Relaxed point defects in La4Cu3O4S4 (I-42m)

Each is one defect in a periodic cell, named by the atoms that it adds and removes. Nearby atoms may have rearranged, and its site needn't be the most stable one. Unless it was free, the lattice is the bulk crystal's, which may come from another functional.

One interstitial He atom (Cu3HeLa4O4S4), relaxed in r2SCAN with the lattice free:
16
Lattice="-5.6863 -0.0002 0 5.686 -5.6861 0 14.2151 -14.2151 8.4372" pbc="T T T"
S 7.026 -7.033 1.208
S 4.349 -4.355 1.208
La 7.094 -9.973 2.844
La 4.281 -7.1 2.844
O 8.53 -8.537 4.047
O 8.53 -11.38 4.09
O 11.373 -11.38 4.133
O 5.687 -8.537 4.09
La 12.81 -12.816 5.337
La 9.937 -9.943 5.337
S 12.879 -15.561 6.973
S 9.868 -12.885 6.973
Cu 14.216 -17.066 8.311
He 17.059 -17.066 8.307
Cu 11.373 -14.223 8.311
Cu 14.216 -14.223 8.31
